Relaxed surfaces of ZrInNi4 (F-43m)

Miller indices refer to the conventional cell with roughly a = 6.9 Å. A slab's termination, or an adsorbate's site, needn't be the most stable one. Unless it was free, the lattice is the bulk crystal's, which may come from another functional.

A (111) slab (2 In, 8 Ni and 2 Zr atoms), relaxed in RPBE with the first 6 atoms held:
12
Lattice="4.9443 0 0 -2.4721 4.2819 0 0 0 21.5602" pbc="T T F"
Ni 2.472 0 10.023
Ni -1.236 2.141 10.023
Ni 1.236 2.141 10.023
In 0 0 11.537
Ni 2.472 1.427 12.041
Zr 0 2.855 12.546
In 2.472 1.427 7.401
Ni 0 2.855 8.008
Zr 0 0 8.585
Ni 1.221 0.705 13.932
Ni 3.723 0.705 13.932
Ni 2.472 2.871 13.932

A (111) slab (2 In, 8 Ni and 2 Zr atoms), relaxed in RPBE with the first 6 atoms held:
12
Lattice="4.9443 0 0 -2.4721 4.2819 0 0 0 21.5602" pbc="T T F"
In 2.472 1.427 6.151
Ni 0 2.855 6.758
Zr 0 0 7.335
Ni 2.472 0 8.773
Ni -1.236 2.141 8.773
Ni 1.236 2.141 8.773
In 0 0 10.297
Ni 2.472 1.427 10.77
Zr 0 2.855 11.424
Ni 1.225 0.707 12.703
Ni 3.719 0.707 12.703
Ni 2.472 2.867 12.703

A (111) slab with N added as an adsorbate (6 In, 1 N, 24 Ni and 6 Zr atoms), relaxed in RPBE with the first 18 atoms held:
37
Lattice="0 8.5637 0 -7.4164 4.2819 0 0 0 21.5602" pbc="T T F"
In -2.472 1.427 6.151
In -4.944 5.709 6.151
In 0 5.709 6.151
Ni -4.944 2.855 6.758
Ni 0 2.855 6.758
Ni -2.472 7.136 6.758
Zr 0 0 7.335
Zr -2.472 4.282 7.335
Zr -4.944 8.564 7.335
Ni -3.708 2.141 8.773
Ni -1.236 2.141 8.773
Ni -4.944 4.282 8.773
Ni 0 4.282 8.773
Ni -6.18 6.423 8.773
Ni -3.708 6.423 8.773
Ni -1.236 6.423 8.773
Ni -2.472 8.564 8.773
Ni -6.181 10.705 8.773
In 0 0 10.283
In -2.472 4.282 10.319
In -4.944 8.564 10.283
Ni -2.472 1.49 10.773
Ni -4.89 5.678 10.773
Ni -0.054 5.678 10.773
Zr -7.41 7.133 11.429
Zr -2.472 7.143 11.429
Zr -4.95 11.415 11.429
Ni -6.211 5.005 12.662
Ni -4.968 7.159 12.662
Ni -3.716 9.246 12.662
Ni -1.228 9.246 12.662
Ni -6.149 9.286 12.662
Ni -7.393 11.441 12.662
Ni -2.472 2.799 12.871
Ni -3.756 5.023 12.871
Ni -1.188 5.023 12.871
N -2.472 4.282 13.825

A (111) slab with N added as an adsorbate (6 In, 1 N, 24 Ni and 6 Zr atoms), relaxed in RPBE with the first 18 atoms held:
37
Lattice="0 8.5637 0 -7.4164 4.2819 0 0 0 21.5602" pbc="T T F"
In -2.472 1.427 6.151
In -4.944 5.709 6.151
In 0 5.709 6.151
Ni -4.944 2.855 6.758
Ni 0 2.855 6.758
Ni -2.472 7.136 6.758
Zr 0 0 7.335
Zr -2.472 4.282 7.335
Zr -4.944 8.564 7.335
Ni -3.708 2.141 8.773
Ni -1.236 2.141 8.773
Ni -4.944 4.282 8.773
Ni 0 4.282 8.773
Ni -6.18 6.423 8.773
Ni -3.708 6.423 8.773
Ni -1.236 6.423 8.773
Ni -2.472 8.564 8.773
Ni -6.181 10.705 8.773
In -0.017 0.01 10.301
In -2.472 4.262 10.301
In -4.927 8.574 10.301
Ni -2.472 1.427 10.762
Ni -4.944 5.709 10.76
Ni 0 5.709 10.76
Zr -4.951 2.858 11.436
Zr -7.41 7.14 11.436
Zr -2.472 7.129 11.436
Ni -6.185 4.983 12.68
Ni -3.695 4.997 12.68
Ni -1.249 4.997 12.68
Ni -4.952 7.147 12.68
Ni -6.176 9.265 12.68
Ni -7.408 11.429 12.68
Ni -1.204 0.695 12.844
Ni -2.472 2.891 12.844
Ni -3.74 9.259 12.844
N -2.472 1.427 13.859

A (111) slab with O added as an adsorbate (6 In, 24 Ni, 1 O and 6 Zr atoms), relaxed in RPBE with the first 18 atoms held:
37
Lattice="0 8.5637 0 -7.4164 4.2819 0 0 0 21.5602" pbc="T T F"
In -2.472 1.427 6.151
In -4.944 5.709 6.151
In 0 5.709 6.151
Ni -4.944 2.855 6.758
Ni 0 2.855 6.758
Ni -2.472 7.136 6.758
Zr 0 0 7.335
Zr -2.472 4.282 7.335
Zr -4.944 8.564 7.335
Ni -3.708 2.141 8.773
Ni -1.236 2.141 8.773
Ni -4.944 4.282 8.773
Ni 0 4.282 8.773
Ni -6.18 6.423 8.773
Ni -3.708 6.423 8.773
Ni -1.236 6.423 8.773
Ni -2.472 8.564 8.773
Ni -6.181 10.705 8.773
In 0 0 10.284
In -2.472 4.282 10.316
In -4.944 8.564 10.284
Ni -2.472 1.485 10.776
Ni -4.895 5.68 10.776
Ni -0.05 5.68 10.776
Zr -7.413 7.134 11.426
Zr -2.472 7.141 11.426
Zr -4.948 11.416 11.426
Ni -6.209 5.005 12.667
Ni -4.966 7.156 12.667
Ni -3.714 9.248 12.667
Ni -1.23 9.248 12.667
Ni -6.152 9.287 12.667
Ni -7.394 11.438 12.667
Ni -2.472 2.818 12.843
Ni -3.74 5.014 12.843
Ni -1.204 5.014 12.843
O -2.472 4.282 13.955

A (111) slab with O added as an adsorbate (6 In, 24 Ni, 1 O and 6 Zr atoms), relaxed in RPBE with the first 18 atoms held:
37
Lattice="0 8.5637 0 -7.4164 4.2819 0 0 0 21.5602" pbc="T T F"
Ni -1.221 0.705 6.378
Ni -2.472 2.871 6.378
Ni -6.195 4.987 6.378
Ni -3.694 4.987 6.378
Ni -1.251 4.987 6.378
Ni -4.944 7.153 6.378
Ni 0 7.153 6.378
Ni -6.166 9.269 6.378
Ni -3.723 9.269 6.378
Zr -4.944 2.855 7.764
Zr 0 2.855 7.764
Zr -2.472 7.136 7.764
Ni -2.472 1.427 8.269
Ni -4.944 5.709 8.269
Ni 0 5.709 8.269
In 0 0 8.773
In -2.472 4.282 8.773
In -4.944 8.564 8.773
Ni -1.241 2.146 10.306
Ni -3.702 2.165 10.273
Ni -4.947 4.314 10.336
Ni -0.018 4.3 10.318
Ni -3.713 6.437 10.306
Ni -1.243 6.435 10.294
Ni -6.173 6.465 10.272
Ni -2.485 8.581 10.3
Ni -6.173 10.714 10.283
Zr -2.423 4.271 11.698
Zr -4.973 8.554 11.687
Zr -7.365 4.397 11.855
Ni -2.459 7.193 12.328
Ni -4.926 11.369 12.307
Ni -7.414 7.203 12.377
In -7.408 10.023 12.868
In -2.626 9.999 12.919
In -4.708 5.67 13.043
O -6.932 5.549 13.409

A (111) slab with O added as an adsorbate (6 In, 24 Ni, 1 O and 6 Zr atoms), relaxed in RPBE with the first 18 atoms held:
37
Lattice="0 8.5637 0 -7.4164 4.2819 0 0 0 21.5602" pbc="T T F"
In -2.472 1.427 6.151
In -4.944 5.709 6.151
In 0 5.709 6.151
Ni -4.944 2.855 6.758
Ni 0 2.855 6.758
Ni -2.472 7.136 6.758
Zr 0 0 7.335
Zr -2.472 4.282 7.335
Zr -4.944 8.564 7.335
Ni -3.708 2.141 8.773
Ni -1.236 2.141 8.773
Ni -4.944 4.282 8.773
Ni 0 4.282 8.773
Ni -6.18 6.423 8.773
Ni -3.708 6.423 8.773
Ni -1.236 6.423 8.773
Ni -2.472 8.564 8.773
Ni -6.181 10.705 8.773
In -7.375 4.258 10.32
In -2.513 4.261 10.298
In -4.946 8.609 10.298
Ni -2.468 1.425 10.761
Ni -4.968 5.7 10.77
Ni -0.004 5.734 10.77
Zr -7.415 7.141 11.41
Zr -2.476 7.133 11.41
Zr -4.931 2.847 11.687
Ni -1.223 0.706 12.666
Ni -2.395 2.858 12.704
Ni -1.257 4.993 12.666
Ni -3.63 5.072 12.706
Ni -4.952 7.156 12.666
Ni -6.208 9.171 12.706
Ni -3.673 9.209 12.704
Ni -6.174 5.053 12.803
Ni -0.047 7.103 12.803
O -5.697 3.289 13.463
